Relaxed structures: Mo0.75W0.25Se2 on Sb2Te2Se

In the stack, the two sheets are strained by up to about 3% to share a cell.

The stack (Mo12Sb18Se41Te18W4), relaxed in r2SCAN+rVV10:
93
Lattice="12.8999 0 0 -6.45 11.1717 0 0 0 27.971" pbc="T T F"
Te 0 0 7.083
Te 4.3 0 7.082
Te 8.6 0 7.083
Te -2.15 3.723 7.083
Te 2.15 3.723 7.082
Te 6.45 3.724 7.083
Te -4.3 7.448 7.083
Te 0 7.448 7.081
Te 4.3 7.448 7.083
Sb -0.002 2.483 8.771
Sb 4.302 2.484 8.773
Sb 8.599 2.485 8.775
Sb -2.153 6.205 8.774
Sb 2.15 6.206 8.77
Sb 6.452 6.204 8.775
Sb -4.3 9.929 8.771
Sb 0 9.931 8.771
Sb 4.3 9.931 8.77
Se 2.147 1.24 10.534
Se 6.447 1.235 10.524
Se 10.755 1.238 10.527
Se 0.003 4.964 10.531
Se 4.293 4.965 10.525
Se 8.604 4.967 10.513
Se -2.149 8.692 10.531
Se 2.15 8.689 10.534
Se 6.45 8.695 10.527
Sb -2.152 3.728 12.276
Sb 2.15 3.732 12.27
Sb 6.451 3.725 12.283
Sb -4.298 7.444 12.276
Sb 0.003 7.449 12.282
Sb 4.295 7.447 12.279
Sb -2.143 11.168 12.27
Sb 2.147 11.167 12.279
Sb 6.445 11.169 12.263
Te -0.011 2.498 13.961
Te 4.319 2.494 13.972
Te 8.592 2.49 13.983
Te -2.152 6.205 13.981
Te 2.15 6.216 13.982
Te 6.452 6.196 13.983
Te -4.293 9.913 13.961
Te 0.009 9.926 13.982
Te 4.284 9.921 13.973
Se 3.52 2.023 17.639
Se 6.755 2.028 17.605
Se 9.997 2.027 17.616
Se -1.298 4.816 17.614
Se 1.92 4.811 17.62
Se 5.142 4.821 17.606
Se 8.374 4.826 17.596
Se -2.92 7.626 17.614
Se 0.307 7.616 17.606
Se 3.542 7.619 17.608
Se 6.761 7.63 17.616
Se -1.317 10.417 17.619
Se 1.927 10.414 17.608
Se 5.163 10.419 17.635
Se 0.319 2.021 17.65
Se -4.533 10.423 17.651
Mo 0.306 0.168 19.345
Mo 3.539 0.167 19.332
Mo 6.756 0.167 19.3
Mo 9.99 0.167 19.311
W -1.301 2.963 19.317
Mo 1.922 2.968 19.332
W 5.147 2.962 19.304
Mo 8.373 2.967 19.292
Mo -2.918 5.754 19.295
Mo 0.314 5.754 19.303
Mo 3.53 5.754 19.3
Mo 6.763 5.755 19.293
W -4.528 8.55 19.317
W 1.924 8.549 19.295
Mo -1.302 8.554 19.302
Mo 5.147 8.554 19.31
Se 0.306 2.039 21.023
Se 3.543 2.037 21.013
Se 6.766 2.032 20.986
Se 9.976 2.035 20.994
Se -1.305 4.833 20.993
Se 1.924 4.837 21.002
Se 5.15 4.829 20.986
Se 8.371 4.825 20.981
Se -2.909 7.612 20.993
Se 0.311 7.619 20.987
Se 3.532 7.615 20.989
Se 6.756 7.609 20.995
Se -4.523 10.404 21.023
Se -1.292 10.406 21.003
Se 1.919 10.409 20.989
Se 5.136 10.404 21.014
